Relaxed structures from a DFT study of In at the Σ5 (210)[001] symmetric tilt grain boundary in fcc Cu

They can include metastable forms and reference structures, such as a clean host or a free molecule. Learned potentials proposed many of the starting structures, and made any amorphous part.

A periodic cell (Cu179In), relaxed in r2SCAN with the first 30 atoms held:
180
Lattice="10.727 0 0 3.5757 7.9954 0 0 0 24.6857" pbc="T T T"
Cu 2.682 3.903 0
Cu 6.257 3.903 0
Cu 9.833 3.903 0
Cu 4.47 7.901 0
Cu 8.045 7.901 0
Cu 11.621 7.901 0
Cu 4.47 2.358 1.133
Cu 8.045 2.358 1.133
Cu 11.621 2.358 1.133
Cu 6.257 6.355 1.133
Cu 9.833 6.355 1.133
Cu 13.409 6.355 1.133
Cu 2.682 0.771 1.672
Cu 6.257 0.771 1.672
Cu 9.833 0.771 1.672
Cu 4.47 4.769 1.672
Cu 8.045 4.769 1.672
Cu 11.621 4.769 1.672
Cu 2.682 0.771 23.013
Cu 6.257 0.771 23.013
Cu 9.833 0.771 23.013
Cu 4.47 4.769 23.013
Cu 8.045 4.769 23.013
Cu 11.621 4.769 23.013
Cu 4.47 2.358 23.553
Cu 8.045 2.358 23.553
Cu 11.621 2.358 23.553
Cu 6.257 6.355 23.553
Cu 9.833 6.355 23.553
Cu 13.409 6.355 23.553
Cu 2.685 3.201 2.554
Cu 6.258 3.202 2.553
Cu 9.83 3.198 2.553
Cu 4.469 7.202 2.56
Cu 8.044 7.199 2.555
Cu 11.623 7.194 2.559
Cu 0.891 1.558 3.402
Cu 4.476 1.557 3.393
Cu 8.041 1.553 3.393
Cu 2.687 5.559 3.396
Cu 6.256 5.56 3.396
Cu 9.829 5.553 3.391
Cu 4.477 3.974 4.144
Cu 8.039 3.97 4.141
Cu 11.62 3.974 4.127
Cu 9.834 7.958 4.143
Cu 6.26 7.973 4.151
Cu 13.404 7.966 4.157
Cu 2.695 2.371 4.945
Cu 9.816 2.368 4.947
Cu 6.26 2.368 4.953
Cu 4.474 6.372 4.96
Cu 8.045 6.367 4.951
Cu 11.616 6.354 4.96
Cu 8.023 0.746 5.766
Cu 0.891 0.761 5.776
Cu 4.494 0.756 5.76
Cu 2.693 4.762 5.759
Cu 6.262 4.761 5.766
Cu 9.816 4.763 5.757
Cu 4.49 3.163 6.542
Cu 8.029 3.161 6.545
Cu 11.617 3.183 6.477
Cu 6.27 7.16 6.542
Cu 9.83 7.149 6.556
Cu 13.399 7.141 6.55
Cu 2.739 1.542 7.319
Cu 9.772 1.526 7.325
Cu 6.26 1.558 7.374
Cu 4.496 5.555 7.355
Cu 8.029 5.569 7.359
Cu 11.612 5.551 7.37
Cu 2.743 4.018 8.152
Cu 6.263 3.957 8.184
Cu 9.767 4.016 8.152
Cu 4.476 7.894 8.162
Cu 11.607 7.943 8.192
Cu 8.054 7.961 8.179
Cu 6.276 6.37 8.941
Cu 13.409 6.383 8.94
Cu 4.465 2.392 8.951
Cu 8.052 2.377 8.953
In 11.617 2.396 8.963
Cu 9.815 6.389 8.953
Cu 2.734 0.702 9.827
Cu 9.784 0.692 9.845
Cu 6.251 0.756 9.778
Cu 8.042 4.744 9.794
Cu 4.478 4.765 9.792
Cu 11.616 4.837 9.821
Cu 6.252 3.206 10.664
Cu 4.487 7.184 10.68
Cu 8.063 7.185 10.688
Cu 11.586 7.19 10.716
Cu 2.726 3.215 10.785
Cu 9.794 3.186 10.801
Cu 4.502 1.603 11.237
Cu 7.997 1.602 11.239
Cu 2.697 5.64 11.232
Cu 6.27 5.615 11.23
Cu 9.806 5.598 11.241
Cu 0.909 1.547 11.324
Cu 6.246 0.05 12.38
Cu 2.705 0.05 12.384
Cu 9.82 0.059 12.384
Cu 4.501 4.077 12.375
Cu 8.01 4.062 12.381
Cu 11.624 4.076 12.379
Cu 4.472 1.61 13.501
Cu 8.04 1.606 13.502
Cu 2.683 5.604 13.497
Cu 6.259 5.612 13.501
Cu 9.828 5.601 13.503
Cu 0.894 1.612 13.559
Cu 2.689 3.199 14.033
Cu 9.824 3.196 14.032
Cu 4.468 7.195 14.04
Cu 11.616 7.187 14.042
Cu 6.255 3.196 14.053
Cu 8.049 7.192 14.053
Cu 2.692 0.761 14.94
Cu 6.257 0.76 14.931
Cu 9.821 0.759 14.939
Cu 4.471 4.763 14.93
Cu 8.042 4.759 14.933
Cu 11.62 4.755 14.928
Cu 4.47 2.401 15.77
Cu 8.043 2.4 15.77
Cu 11.62 2.408 15.793
Cu 6.256 6.398 15.77
Cu 9.833 6.394 15.77
Cu 13.407 6.395 15.765
Cu 2.684 3.98 16.519
Cu 6.256 3.98 16.524
Cu 9.83 3.979 16.52
Cu 4.468 7.979 16.518
Cu 8.049 7.976 16.525
Cu 11.617 7.975 16.523
Cu 2.684 1.581 17.335
Cu 6.257 1.58 17.332
Cu 9.829 1.581 17.335
Cu 4.469 5.58 17.33
Cu 8.044 5.578 17.331
Cu 11.621 5.576 17.33
Cu 4.47 3.185 18.144
Cu 8.043 3.185 18.144
Cu 6.257 7.183 18.143
Cu 9.833 7.18 18.144
Cu 13.408 7.182 18.141
Cu 11.621 3.188 18.151
Cu 0.893 0.782 18.915
Cu 4.47 0.782 18.918
Cu 8.044 0.782 18.917
Cu 2.683 4.78 18.915
Cu 6.256 4.781 18.917
Cu 9.832 4.78 18.916
Cu 2.683 2.387 19.731
Cu 6.257 2.387 19.73
Cu 9.832 2.387 19.731
Cu 4.469 6.385 19.728
Cu 8.044 6.385 19.73
Cu 11.622 6.384 19.729
Cu 4.47 3.985 20.539
Cu 8.045 3.986 20.539
Cu 11.621 3.986 20.541
Cu 6.257 7.983 20.538
Cu 9.834 7.982 20.539
Cu 13.408 7.983 20.537
Cu 0.894 1.567 21.288
Cu 4.471 1.566 21.289
Cu 8.045 1.567 21.289
Cu 2.683 5.565 21.288
Cu 6.257 5.565 21.288
Cu 9.833 5.564 21.288
Cu 2.682 3.206 22.129
Cu 6.258 3.206 22.129
Cu 9.833 3.206 22.13
Cu 4.469 7.204 22.129
Cu 8.045 7.203 22.129
Cu 11.621 7.204 22.13

A slab (Cu179In), relaxed in r2SCAN with the first 30 atoms held:
180
Lattice="10.727 0 0 3.5757 7.9954 0 0 0 36.25" pbc="T T F"
Cu 2.678 0.809 16.051
Cu 6.254 0.809 16.051
Cu 9.829 0.809 16.051
Cu 4.466 4.806 16.051
Cu 8.042 4.806 16.051
Cu 11.617 4.806 16.051
Cu 4.466 2.399 16.594
Cu 8.042 2.399 16.594
Cu 11.617 2.399 16.594
Cu 6.254 6.396 16.594
Cu 9.829 6.396 16.594
Cu 13.405 6.396 16.594
Cu 2.678 3.949 17.728
Cu 6.254 3.949 17.728
Cu 9.829 3.949 17.728
Cu 4.466 7.947 17.728
Cu 8.042 7.947 17.728
Cu 11.617 7.947 17.728
Cu 4.466 2.401 18.861
Cu 8.042 2.401 18.861
Cu 11.617 2.401 18.861
Cu 6.254 6.399 18.861
Cu 9.829 6.399 18.861
Cu 13.405 6.399 18.861
Cu 2.678 0.811 19.405
Cu 6.254 0.811 19.405
Cu 9.829 0.811 19.405
Cu 4.466 4.809 19.405
Cu 8.042 4.809 19.405
Cu 11.617 4.809 19.405
Cu 0.888 1.623 6.489
Cu 4.463 1.622 6.49
Cu 8.039 1.623 6.492
Cu 2.677 5.62 6.492
Cu 6.251 5.621 6.491
Cu 9.826 5.621 6.492
Cu 2.676 3.204 7.164
Cu 6.251 3.204 7.165
Cu 9.827 3.204 7.164
Cu 4.464 7.202 7.165
Cu 8.038 7.202 7.165
Cu 11.615 7.202 7.165
Cu 2.675 0.789 7.912
Cu 6.251 0.789 7.913
Cu 9.828 0.789 7.913
Cu 4.464 4.787 7.914
Cu 8.039 4.787 7.914
Cu 11.615 4.787 7.913
Cu 4.463 2.422 8.767
Cu 8.039 2.423 8.768
Cu 11.615 2.423 8.767
Cu 6.251 6.421 8.768
Cu 9.827 6.421 8.768
Cu 13.403 6.421 8.768
Cu 0.889 0.019 9.561
Cu 4.463 0.018 9.562
Cu 8.04 0.019 9.56
Cu 2.676 4.016 9.561
Cu 6.252 4.016 9.561
Cu 9.828 4.016 9.56
Cu 2.677 1.607 10.35
Cu 6.252 1.607 10.351
Cu 9.829 1.607 10.35
Cu 4.465 5.605 10.351
Cu 8.04 5.605 10.351
Cu 11.617 5.605 10.352
Cu 4.465 3.207 11.158
Cu 8.041 3.207 11.158
Cu 11.617 3.207 11.158
Cu 6.253 7.205 11.159
Cu 9.829 7.205 11.158
Cu 13.405 7.205 11.159
Cu 0.89 0.812 11.954
Cu 4.465 0.812 11.953
Cu 8.041 0.812 11.952
Cu 2.677 4.81 11.953
Cu 6.253 4.81 11.953
Cu 9.829 4.81 11.952
Cu 2.677 2.417 12.756
Cu 6.253 2.417 12.757
Cu 9.829 2.417 12.757
Cu 4.465 6.415 12.757
Cu 8.041 6.415 12.756
Cu 11.616 6.415 12.758
Cu 2.677 0.018 13.565
Cu 6.253 0.018 13.564
Cu 9.829 0.018 13.565
Cu 4.465 4.016 13.563
Cu 8.041 4.016 13.564
Cu 11.616 4.016 13.564
Cu 0.89 1.602 14.328
Cu 4.465 1.602 14.328
Cu 8.041 1.602 14.327
Cu 2.678 5.6 14.327
Cu 6.253 5.6 14.327
Cu 9.828 5.6 14.326
Cu 2.678 3.241 15.161
Cu 6.254 3.241 15.162
Cu 9.83 3.241 15.162
Cu 4.466 7.239 15.162
Cu 8.042 7.239 15.161
Cu 11.617 7.239 15.163
Cu 2.678 3.243 20.288
Cu 6.253 3.241 20.293
Cu 9.83 3.241 20.294
Cu 4.466 7.239 20.29
Cu 8.041 7.239 20.292
Cu 11.617 7.239 20.295
Cu 0.89 1.6 21.133
Cu 4.465 1.6 21.134
Cu 8.041 1.601 21.133
Cu 2.677 5.599 21.132
Cu 6.252 5.599 21.133
Cu 9.83 5.599 21.132
Cu 2.677 0.017 21.889
Cu 6.251 0.017 21.887
Cu 9.829 0.017 21.887
Cu 4.465 4.015 21.887
Cu 8.04 4.015 21.884
Cu 11.617 4.016 21.887
Cu 2.676 2.419 22.692
Cu 6.251 2.417 22.701
Cu 9.828 2.417 22.7
Cu 4.465 6.415 22.699
Cu 8.038 6.413 22.7
Cu 11.616 6.415 22.703
Cu 0.888 0.808 23.511
Cu 4.463 0.809 23.51
Cu 8.039 0.809 23.506
Cu 2.678 4.808 23.506
Cu 6.25 4.807 23.507
Cu 9.825 4.808 23.507
Cu 4.463 3.208 24.294
Cu 8.038 3.211 24.288
Cu 11.615 3.209 24.292
Cu 6.251 7.207 24.299
Cu 9.825 7.208 24.292
Cu 13.405 7.207 24.292
Cu 2.675 1.611 25.087
Cu 6.25 1.607 25.1
Cu 9.827 1.607 25.098
Cu 4.465 5.606 25.103
Cu 8.035 5.607 25.102
Cu 11.615 5.603 25.098
Cu 0.887 0.005 25.912
Cu 4.461 0.005 25.911
Cu 8.04 0.004 25.901
Cu 2.675 4 25.903
Cu 6.25 4.005 25.904
Cu 9.826 4.002 25.898
Cu 4.46 2.413 26.698
Cu 8.038 2.416 26.688
Cu 11.614 2.413 26.696
Cu 6.247 6.421 26.71
Cu 9.831 6.412 26.688
Cu 13.397 6.411 26.69
Cu 2.671 0.824 27.485
Cu 6.253 0.817 27.484
Cu 9.822 0.819 27.485
Cu 4.458 4.814 27.488
Cu 8.04 4.822 27.485
Cu 11.613 4.817 27.486
Cu 2.67 3.184 28.345
Cu 6.261 3.185 28.335
Cu 9.816 3.197 28.331
Cu 4.458 7.181 28.342
Cu 8.039 7.188 28.341
Cu 11.613 7.184 28.346
Cu 0.849 1.631 29.09
Cu 4.491 1.63 29.09
Cu 8.041 1.605 29.087
Cu 2.669 5.6 29.084
Cu 6.252 5.57 29.089
Cu 9.824 5.606 29.085
Cu 6.25 0.03 29.77
Cu 9.825 0.022 29.772
Cu 4.461 4.024 29.77
Cu 8.045 4.017 29.77
Cu 11.603 4.031 29.768
In 2.669 0.025 30.213

A slab (Cu180In), relaxed in r2SCAN with the first 30 atoms held:
181
Lattice="10.727 0 0 3.5757 7.9954 0 0 0 36.25" pbc="T T F"
Cu 2.678 0.809 16.051
Cu 6.254 0.809 16.051
Cu 9.829 0.809 16.051
Cu 4.466 4.806 16.051
Cu 8.042 4.806 16.051
Cu 11.617 4.806 16.051
Cu 4.466 2.399 16.594
Cu 8.042 2.399 16.594
Cu 11.617 2.399 16.594
Cu 6.254 6.396 16.594
Cu 9.829 6.396 16.594
Cu 13.405 6.396 16.594
Cu 2.678 3.949 17.728
Cu 6.254 3.949 17.728
Cu 9.829 3.949 17.728
Cu 4.466 7.947 17.728
Cu 8.042 7.947 17.728
Cu 11.617 7.947 17.728
Cu 4.466 2.401 18.861
Cu 8.042 2.401 18.861
Cu 11.617 2.401 18.861
Cu 6.254 6.399 18.861
Cu 9.829 6.399 18.861
Cu 13.405 6.399 18.861
Cu 2.678 0.811 19.405
Cu 6.254 0.811 19.405
Cu 9.829 0.811 19.405
Cu 4.466 4.809 19.405
Cu 8.042 4.809 19.405
Cu 11.617 4.809 19.405
Cu 0.888 1.622 6.491
Cu 4.464 1.622 6.488
Cu 8.039 1.622 6.489
Cu 2.675 5.62 6.49
Cu 6.252 5.62 6.489
Cu 9.827 5.62 6.49
Cu 2.676 3.204 7.163
Cu 6.251 3.204 7.162
Cu 9.826 3.204 7.164
Cu 4.464 7.201 7.163
Cu 8.039 7.202 7.163
Cu 11.614 7.201 7.164
Cu 2.676 0.788 7.912
Cu 6.251 0.788 7.911
Cu 9.826 0.788 7.912
Cu 4.464 4.786 7.911
Cu 8.039 4.786 7.912
Cu 11.614 4.786 7.913
Cu 4.464 2.422 8.766
Cu 8.039 2.421 8.767
Cu 11.615 2.422 8.767
Cu 6.252 6.42 8.766
Cu 9.827 6.42 8.768
Cu 13.403 6.42 8.767
Cu 0.889 0.018 9.559
Cu 4.464 0.018 9.56
Cu 8.039 0.017 9.561
Cu 2.677 4.015 9.56
Cu 6.251 4.015 9.56
Cu 9.827 4.015 9.56
Cu 6.252 1.606 10.349
Cu 2.678 1.606 10.35
Cu 9.828 1.606 10.35
Cu 4.465 5.604 10.35
Cu 8.04 5.604 10.351
Cu 11.616 5.604 10.351
Cu 4.465 3.206 11.157
Cu 8.04 3.206 11.157
Cu 11.617 3.206 11.157
Cu 6.253 7.204 11.158
Cu 9.829 7.204 11.159
Cu 13.405 7.204 11.157
Cu 0.89 0.812 11.952
Cu 4.465 0.811 11.954
Cu 8.04 0.811 11.953
Cu 2.678 4.809 11.952
Cu 6.253 4.809 11.952
Cu 9.829 4.809 11.953
Cu 2.678 2.417 12.757
Cu 6.252 2.417 12.755
Cu 9.828 2.417 12.757
Cu 4.465 6.415 12.757
Cu 8.04 6.414 12.756
Cu 11.616 6.415 12.756
Cu 2.677 0.017 13.565
Cu 6.253 0.017 13.565
Cu 9.828 0.017 13.563
Cu 4.465 4.015 13.564
Cu 8.041 4.015 13.563
Cu 11.616 4.015 13.564
Cu 0.889 1.602 14.326
Cu 4.466 1.602 14.328
Cu 8.04 1.602 14.327
Cu 2.677 5.599 14.326
Cu 6.253 5.599 14.327
Cu 9.829 5.599 14.327
Cu 2.678 3.241 15.162
Cu 6.254 3.241 15.161
Cu 9.829 3.241 15.162
Cu 4.466 7.239 15.162
Cu 8.042 7.239 15.162
Cu 11.617 7.238 15.162
Cu 2.679 3.242 20.293
Cu 6.254 3.243 20.288
Cu 9.829 3.241 20.293
Cu 4.466 7.24 20.292
Cu 8.042 7.241 20.29
Cu 11.617 7.24 20.292
Cu 0.89 1.601 21.133
Cu 4.465 1.602 21.134
Cu 8.041 1.602 21.134
Cu 2.678 5.6 21.131
Cu 6.255 5.6 21.133
Cu 9.828 5.6 21.132
Cu 2.678 0.018 21.889
Cu 6.253 0.019 21.891
Cu 9.828 0.018 21.886
Cu 4.465 4.018 21.887
Cu 8.041 4.015 21.888
Cu 11.616 4.016 21.885
Cu 2.677 2.419 22.702
Cu 6.252 2.42 22.693
Cu 9.828 2.417 22.701
Cu 4.465 6.418 22.698
Cu 8.042 6.418 22.697
Cu 11.613 6.416 22.699
Cu 0.889 0.81 23.511
Cu 4.463 0.809 23.513
Cu 8.04 0.812 23.511
Cu 2.674 4.812 23.506
Cu 6.254 4.809 23.507
Cu 9.827 4.809 23.506
Cu 4.462 3.21 24.291
Cu 8.041 3.21 24.296
Cu 11.615 3.211 24.289
Cu 6.253 7.206 24.295
Cu 9.827 7.211 24.3
Cu 13.402 7.21 24.29
Cu 2.678 1.607 25.104
Cu 6.25 1.612 25.091
Cu 9.827 1.609 25.105
Cu 4.463 5.61 25.093
Cu 8.043 5.611 25.098
Cu 11.612 5.61 25.101
Cu 0.89 0.003 25.907
Cu 4.462 0.003 25.915
Cu 8.037 0.009 25.909
Cu 2.673 4.004 25.894
Cu 6.251 4.007 25.894
Cu 9.829 4.006 25.901
Cu 4.46 2.413 26.701
Cu 8.039 2.411 26.703
Cu 11.616 2.412 26.689
Cu 6.249 6.408 26.703
Cu 9.828 6.425 26.709
Cu 13.401 6.42 26.688
Cu 2.68 0.819 27.495
Cu 6.246 0.819 27.49
Cu 9.822 0.822 27.494
Cu 4.449 4.83 27.479
Cu 8.048 4.825 27.48
Cu 11.616 4.824 27.483
Cu 2.665 3.201 28.328
Cu 6.247 3.232 28.267
Cu 9.836 3.193 28.331
Cu 4.462 7.183 28.348
Cu 11.608 7.198 28.346
Cu 8.04 7.183 28.355
Cu 0.889 1.607 29.085
Cu 4.42 1.627 29.127
Cu 8.073 1.629 29.13
Cu 2.67 5.609 29.084
Cu 6.246 5.603 29.108
Cu 9.833 5.573 29.095
Cu 2.663 0.019 29.781
Cu 9.835 0.02 29.778
Cu 4.445 4.035 29.788
Cu 8.043 4.031 29.793
Cu 11.623 4.019 29.77
In 9.819 7.917 30.291
Cu 6.244 2.534 30.541

A slab (Cu180In), relaxed in r2SCAN with the first 30 atoms held:
181
Lattice="10.727 0 0 3.5757 7.9954 0 0 0 36.25" pbc="T T F"
Cu 2.678 0.809 16.051
Cu 6.254 0.809 16.051
Cu 9.829 0.809 16.051
Cu 4.466 4.806 16.051
Cu 8.042 4.806 16.051
Cu 11.617 4.806 16.051
Cu 4.466 2.399 16.594
Cu 8.042 2.399 16.594
Cu 11.617 2.399 16.594
Cu 6.254 6.396 16.594
Cu 9.829 6.396 16.594
Cu 13.405 6.396 16.594
Cu 2.678 3.949 17.728
Cu 6.254 3.949 17.728
Cu 9.829 3.949 17.728
Cu 4.466 7.947 17.728
Cu 8.042 7.947 17.728
Cu 11.617 7.947 17.728
Cu 4.466 2.401 18.861
Cu 8.042 2.401 18.861
Cu 11.617 2.401 18.861
Cu 6.254 6.399 18.861
Cu 9.829 6.399 18.861
Cu 13.405 6.399 18.861
Cu 2.678 0.811 19.405
Cu 6.254 0.811 19.405
Cu 9.829 0.811 19.405
Cu 4.466 4.809 19.405
Cu 8.042 4.809 19.405
Cu 11.617 4.809 19.405
In 2.675 0.038 5.337
Cu 6.253 5.606 6.447
Cu 0.846 1.633 6.468
Cu 4.504 1.638 6.468
Cu 8.038 1.625 6.494
Cu 2.651 5.602 6.477
Cu 9.848 5.604 6.478
Cu 2.673 3.199 7.147
Cu 4.415 7.187 7.13
Cu 8.088 7.193 7.131
Cu 6.266 3.213 7.175
Cu 9.814 3.21 7.174
Cu 11.615 7.199 7.17
Cu 6.263 0.793 7.928
Cu 9.815 0.791 7.927
Cu 4.463 4.78 7.898
Cu 8.04 4.8 7.913
Cu 11.614 4.775 7.916
Cu 2.676 0.832 7.985
Cu 4.474 2.428 8.769
Cu 8.04 2.427 8.775
Cu 11.604 2.424 8.773
Cu 6.248 6.424 8.758
Cu 9.836 6.414 8.769
Cu 13.398 6.408 8.767
Cu 0.883 0.013 9.545
Cu 4.468 0.014 9.546
Cu 8.041 0.014 9.568
Cu 2.678 4.008 9.554
Cu 6.253 4.026 9.555
Cu 9.825 4.017 9.568
Cu 4.464 5.604 10.343
Cu 8.04 5.61 10.349
Cu 2.678 1.615 10.372
Cu 6.255 1.611 10.356
Cu 9.825 1.609 10.359
Cu 11.618 5.599 10.356
Cu 4.468 3.209 11.161
Cu 8.039 3.211 11.164
Cu 11.617 3.208 11.165
Cu 6.252 7.205 11.159
Cu 9.828 7.205 11.157
Cu 13.406 7.203 11.156
Cu 0.89 0.809 11.945
Cu 4.465 0.81 11.946
Cu 6.251 4.811 11.948
Cu 8.041 0.811 11.957
Cu 2.682 4.807 11.952
Cu 9.826 4.81 11.957
Cu 2.678 2.421 12.768
Cu 6.253 2.418 12.761
Cu 9.828 2.419 12.759
Cu 4.464 6.415 12.756
Cu 8.04 6.414 12.757
Cu 11.617 6.415 12.753
Cu 2.677 0.017 13.568
Cu 6.252 0.016 13.564
Cu 9.831 0.018 13.564
Cu 4.467 4.016 13.568
Cu 8.038 4.016 13.569
Cu 11.617 4.017 13.566
Cu 0.89 1.601 14.324
Cu 4.466 1.602 14.324
Cu 8.041 1.601 14.328
Cu 2.677 5.6 14.326
Cu 6.252 5.601 14.324
Cu 9.831 5.6 14.328
Cu 2.678 3.243 15.168
Cu 6.254 3.241 15.166
Cu 9.83 3.241 15.163
Cu 4.465 7.238 15.165
Cu 8.042 7.239 15.164
Cu 11.618 7.238 15.16
Cu 2.678 3.24 20.296
Cu 6.254 3.241 20.294
Cu 9.829 3.24 20.294
Cu 4.465 7.239 20.294
Cu 8.042 7.238 20.295
Cu 11.617 7.238 20.293
Cu 0.89 1.602 21.133
Cu 4.465 1.602 21.133
Cu 8.041 1.602 21.133
Cu 2.677 5.599 21.132
Cu 6.253 5.6 21.132
Cu 9.829 5.599 21.132
Cu 2.677 0.018 21.883
Cu 6.252 0.019 21.885
Cu 9.828 0.018 21.885
Cu 4.465 4.016 21.884
Cu 8.04 4.016 21.885
Cu 11.615 4.016 21.885
Cu 2.676 2.417 22.704
Cu 6.251 2.417 22.703
Cu 9.827 2.417 22.703
Cu 4.463 6.415 22.702
Cu 8.04 6.415 22.703
Cu 11.615 6.415 22.702
Cu 0.888 0.81 23.506
Cu 4.463 0.81 23.507
Cu 8.039 0.81 23.507
Cu 2.675 4.808 23.506
Cu 6.251 4.808 23.506
Cu 9.827 4.808 23.506
Cu 4.463 3.211 24.291
Cu 8.039 3.211 24.291
Cu 11.615 3.211 24.291
Cu 6.251 7.209 24.29
Cu 9.827 7.209 24.291
Cu 13.403 7.209 24.291
Cu 2.675 1.607 25.103
Cu 6.251 1.607 25.102
Cu 9.827 1.607 25.103
Cu 4.463 5.605 25.102
Cu 8.039 5.605 25.102
Cu 11.614 5.605 25.102
Cu 0.886 0.005 25.904
Cu 4.462 0.004 25.904
Cu 8.038 0.004 25.904
Cu 2.674 4.002 25.903
Cu 6.25 4.002 25.903
Cu 9.826 4.002 25.904
Cu 4.461 2.417 26.693
Cu 8.037 2.417 26.693
Cu 11.613 2.417 26.692
Cu 6.249 6.415 26.692
Cu 9.825 6.415 26.693
Cu 13.4 6.415 26.693
Cu 2.673 0.821 27.489
Cu 6.249 0.821 27.488
Cu 9.824 0.822 27.488
Cu 4.461 4.819 27.488
Cu 8.037 4.819 27.488
Cu 11.612 4.819 27.488
Cu 2.672 3.187 28.342
Cu 6.248 3.187 28.342
Cu 9.824 3.187 28.343
Cu 4.461 7.185 28.342
Cu 8.036 7.184 28.342
Cu 11.612 7.184 28.343
Cu 0.885 1.606 29.087
Cu 4.46 1.605 29.087
Cu 8.036 1.606 29.088
Cu 2.673 5.603 29.088
Cu 6.248 5.603 29.087
Cu 9.824 5.603 29.088
Cu 2.673 0.024 29.766
Cu 6.248 0.024 29.766
Cu 9.824 0.024 29.766
Cu 4.461 4.022 29.766
Cu 8.036 4.022 29.766
Cu 11.612 4.022 29.767

A slab (Cu179In), relaxed in r2SCAN with the first 30 atoms held:
180
Lattice="10.727 0 0 3.5757 7.9954 0 0 0 36.25" pbc="T T F"
Cu 2.678 0.809 16.051
Cu 6.254 0.809 16.051
Cu 9.829 0.809 16.051
Cu 4.466 4.806 16.051
Cu 8.042 4.806 16.051
Cu 11.617 4.806 16.051
Cu 4.466 2.399 16.594
Cu 8.042 2.399 16.594
Cu 11.617 2.399 16.594
Cu 6.254 6.396 16.594
Cu 9.829 6.396 16.594
Cu 13.405 6.396 16.594
Cu 2.678 3.949 17.728
Cu 6.254 3.949 17.728
Cu 9.829 3.949 17.728
Cu 4.466 7.947 17.728
Cu 8.042 7.947 17.728
Cu 11.617 7.947 17.728
Cu 4.466 2.401 18.861
Cu 8.042 2.401 18.861
Cu 11.617 2.401 18.861
Cu 6.254 6.399 18.861
Cu 9.829 6.399 18.861
Cu 13.405 6.399 18.861
Cu 2.678 0.811 19.405
Cu 6.254 0.811 19.405
Cu 9.829 0.811 19.405
Cu 4.466 4.809 19.405
Cu 8.042 4.809 19.405
Cu 11.617 4.809 19.405
In 2.674 0.032 5.338
Cu 6.253 5.6 6.446
Cu 0.846 1.628 6.467
Cu 4.503 1.633 6.467
Cu 8.038 1.62 6.493
Cu 2.651 5.598 6.476
Cu 9.847 5.6 6.477
Cu 2.672 3.195 7.145
Cu 4.414 7.182 7.13
Cu 8.087 7.188 7.13
Cu 6.266 3.208 7.173
Cu 9.814 3.206 7.172
Cu 11.614 7.195 7.169
Cu 6.262 0.788 7.927
Cu 9.815 0.787 7.926
Cu 4.462 4.775 7.897
Cu 8.04 4.795 7.912
Cu 11.613 4.771 7.915
Cu 2.675 0.827 7.984
Cu 4.474 2.423 8.768
Cu 8.04 2.422 8.774
Cu 11.603 2.42 8.772
Cu 6.248 6.419 8.757
Cu 9.835 6.409 8.768
Cu 13.397 6.404 8.766
Cu 0.883 0.009 9.545
Cu 4.467 0.01 9.546
Cu 8.041 0.01 9.567
Cu 2.677 4.003 9.553
Cu 6.253 4.021 9.554
Cu 9.825 4.013 9.567
Cu 4.464 5.6 10.343
Cu 8.039 5.606 10.348
Cu 2.678 1.612 10.372
Cu 6.255 1.607 10.356
Cu 9.825 1.605 10.359
Cu 11.617 5.595 10.356
Cu 4.468 3.205 11.16
Cu 8.038 3.207 11.163
Cu 11.616 3.205 11.164
Cu 6.252 7.202 11.158
Cu 9.827 7.202 11.156
Cu 13.406 7.199 11.156
Cu 0.889 0.806 11.946
Cu 4.465 0.807 11.946
Cu 6.251 4.808 11.948
Cu 8.04 0.807 11.956
Cu 2.681 4.804 11.952
Cu 9.825 4.807 11.956
Cu 2.678 2.418 12.768
Cu 6.253 2.415 12.761
Cu 9.828 2.416 12.759
Cu 4.464 6.412 12.756
Cu 8.04 6.411 12.757
Cu 11.617 6.412 12.753
Cu 2.677 0.015 13.568
Cu 6.252 0.014 13.564
Cu 9.831 0.015 13.564
Cu 4.467 4.014 13.567
Cu 8.038 4.013 13.569
Cu 11.617 4.014 13.566
Cu 0.89 1.599 14.325
Cu 4.466 1.6 14.324
Cu 8.04 1.599 14.328
Cu 2.677 5.598 14.326
Cu 6.253 5.599 14.324
Cu 9.83 5.598 14.327
Cu 2.679 3.242 15.168
Cu 6.253 3.24 15.166
Cu 9.83 3.24 15.163
Cu 4.465 7.237 15.165
Cu 8.042 7.238 15.163
Cu 11.618 7.237 15.16
Cu 2.678 3.24 20.296
Cu 6.254 3.239 20.296
Cu 9.83 3.24 20.295
Cu 4.466 7.239 20.293
Cu 8.042 7.238 20.295
Cu 11.617 7.238 20.293
Cu 0.89 1.601 21.132
Cu 4.464 1.601 21.132
Cu 8.042 1.601 21.134
Cu 2.677 5.599 21.13
Cu 6.253 5.598 21.13
Cu 9.829 5.599 21.133
Cu 2.677 0.017 21.886
Cu 6.252 0.017 21.886
Cu 9.828 0.017 21.886
Cu 4.464 4.014 21.884
Cu 8.041 4.014 21.885
Cu 11.616 4.015 21.886
Cu 2.675 2.415 22.706
Cu 6.25 2.413 22.705
Cu 9.829 2.414 22.705
Cu 4.465 6.415 22.7
Cu 8.039 6.413 22.702
Cu 11.615 6.416 22.701
Cu 0.891 0.808 23.508
Cu 4.461 0.807 23.508
Cu 8.039 0.808 23.509
Cu 2.678 4.808 23.503
Cu 6.251 4.804 23.503
Cu 9.826 4.806 23.506
Cu 4.462 3.208 24.292
Cu 8.039 3.206 24.291
Cu 11.617 3.209 24.294
Cu 6.252 7.204 24.295
Cu 9.824 7.206 24.293
Cu 13.407 7.208 24.293
Cu 2.676 1.602 25.111
Cu 6.245 1.603 25.106
Cu 9.833 1.604 25.107
Cu 4.468 5.605 25.099
Cu 8.034 5.602 25.102
Cu 11.615 5.606 25.096
Cu 0.896 0.005 25.909
Cu 4.453 0.004 25.91
Cu 8.039 0.004 25.905
Cu 2.677 4.005 25.899
Cu 6.247 3.998 25.902
Cu 9.826 3.999 25.903
Cu 4.449 2.411 26.696
Cu 8.038 2.413 26.69
Cu 11.625 2.412 26.693
Cu 6.249 6.422 26.706
Cu 9.821 6.411 26.687
Cu 13.405 6.414 26.687
Cu 6.244 0.812 27.487
Cu 9.832 0.817 27.488
Cu 4.457 4.821 27.483
Cu 8.039 4.817 27.485
Cu 11.615 4.818 27.48
Cu 2.671 0.79 27.558
Cu 2.671 3.179 28.336
Cu 6.251 3.173 28.337
Cu 9.824 3.193 28.337
Cu 4.492 7.196 28.349
Cu 8.005 7.192 28.349
Cu 11.614 7.173 28.328
Cu 6.246 5.571 29.041
Cu 0.873 1.611 29.061
Cu 4.467 1.601 29.06
Cu 8.041 1.604 29.08
Cu 2.687 5.606 29.078
Cu 9.813 5.609 29.081
Cu 6.263 0.016 29.749
Cu 9.812 0.015 29.749
Cu 4.457 4.01 29.757
Cu 8.036 4.017 29.762
Cu 11.616 4.03 29.757
